Relaxed crystal structures

ZnZrNb2O8 (P2/c), relaxed in r2SCAN:
{"group": "P2/n", "cell": {"a": 9.647, "b": 5.718, "c": 5.054, "beta": 91.29}, "sites": [["Zn", "2e", 0.25, 0.1937, 0.25], ["Zr", "2f", 0.75, 0.186, 0.25], ["Nb", "4g", -0.008, 0.6853, 0.2573], ["O", "4g", 0.3643, 0.1139, 0.5899], ["O", "4g", 0.3864, 0.4003, 0.0593], ["O", "4g", 0.873, 0.1175, 0.5857], ["O", "4g", 0.8939, 0.3881, 0.0663]]}
